Relaxed surfaces of GaTaMo4 (Cmmm)

Miller indices refer to the conventional cell with roughly a = 4.5 Å, b = 9.5 Å, c = 4.5 Å. A slab's termination, or an adsorbate's site, needn't be the most stable one. Unless it was free, the lattice is the bulk crystal's, which may come from another functional.

A (001) slab (4 Ga, 16 Mo and 4 Ta atoms), relaxed in r2SCAN with the first 12 atoms held:
24
Lattice="4.4893 0 0 -2.2446 4.7199 0 0 0 30.6041" pbc="T T F"
Ga 0 0 11.937
Mo 2.245 1.66 11.937
Mo 0 3.06 11.937
Ta 2.245 0 14.18
Mo 0 1.628 14.18
Mo 2.245 3.092 14.18
Ga 0 0 16.424
Mo 2.245 1.66 16.424
Mo 0 3.06 16.424
Ta 2.245 0 18.667
Mo 0 1.628 18.667
Mo 2.245 3.092 18.667
Ga 0 0 7.499
Mo 2.245 1.695 7.564
Mo 0 3.025 7.564
Ta 2.245 0 9.67
Mo 0 1.632 9.691
Mo 2.245 3.088 9.691
Ga 0 0 20.87
Mo 2.245 1.653 20.927
Mo 0 3.067 20.927
Ta 2.245 0 22.998
Mo 0 1.628 23.124
Mo 2.245 3.092 23.124

A (010) slab (3 Ga, 12 Mo and 3 Ta atoms), relaxed in r2SCAN with the first 6 atoms held:
18
Lattice="4.4893 0 0 0 4.4869 0 0 0 27.4319" pbc="T T F"
Mo 0 0 12.202
Mo 2.245 2.243 12.17
Mo 2.245 0 13.602
Mo 0 2.243 13.634
Ga 0 0 15.262
Ta 2.245 2.243 15.262
Mo 2.245 0 7.624
Mo 0 2.243 7.567
Mo 0 0 8.891
Mo 2.245 2.243 8.883
Ga 2.245 0 10.571
Ta 0 2.243 10.582
Mo 2.245 0 16.903
Mo 0 2.243 16.911
Mo 0 0 18.4
Mo 2.245 2.243 18.423
Ga 2.245 0 19.867
Ta 0 2.243 19.86

A (110) slab (4 Ga, 16 Mo and 4 Ta atoms), relaxed in r2SCAN with the first 10 atoms held:
24
Lattice="4.4869 0 0 0 5.2264 0 0 0 30.4177" pbc="T T F"
Mo 2.243 4.768 12.203
Mo 0 0.835 12.818
Ta 2.243 2.334 13.531
Mo 0 3.834 14.244
Mo 2.243 5.127 14.859
Ga 0 1.37 15.558
Mo 2.243 2.84 16.257
Mo 0 4.133 16.872
Ta 2.243 0.406 17.585
Mo 0 1.905 18.298
Ga 0 5.176 7.716
Mo 2.243 1.435 8.245
Mo 0 2.692 8.783
Ta 2.243 4.258 9.414
Mo 0 0.525 10.248
Mo 2.243 1.823 10.78
Ga 0 3.286 11.531
Mo 2.243 3.197 18.926
Ga 0 4.697 19.563
Mo 2.243 0.914 20.335
Mo 0 2.239 21.002
Ta 2.243 3.742 21.561
Mo 0 0.028 22.271
Mo 2.243 1.281 22.79

A (131) slab (5 Ga, 20 Mo and 5 Ta atoms), relaxed in r2SCAN:
30
Lattice="6.3471 0 0 -1.5842 6.7036 0 0 0 23.9611" pbc="T T F"
Mo 1.529 2.104 7.522
Mo 4.816 2.113 7.525
Ga 0.024 4.449 7.52
Mo 0.002 0.086 7.557
Mo 3.192 0.148 7.618
Ta 3.173 4.396 7.612
Mo -0.003 6.65 9.685
Mo 3.174 6.673 9.685
Ta 0.003 2.218 9.76
Ga 3.175 2.222 9.782
Mo 1.613 4.486 9.769
Mo 4.766 4.508 9.78
Mo -0.002 4.418 11.93
Mo 3.174 4.414 11.92
Ga 0 0 11.981
Ta 3.174 0 11.981
Mo 1.589 2.29 12.041
Mo 4.765 2.286 12.031
Mo -0.003 2.196 14.181
Mo 3.15 2.217 14.193
Ga 1.588 4.482 14.179
Ta 4.76 4.486 14.201
Mo 1.589 0.03 14.276
Mo 4.766 0.054 14.276
Ta 1.59 2.308 16.349
Mo 1.571 6.556 16.343
Ga 4.739 2.255 16.441
Mo -0.053 4.591 16.436
Mo 3.234 4.6 16.439
Mo 4.761 6.617 16.405
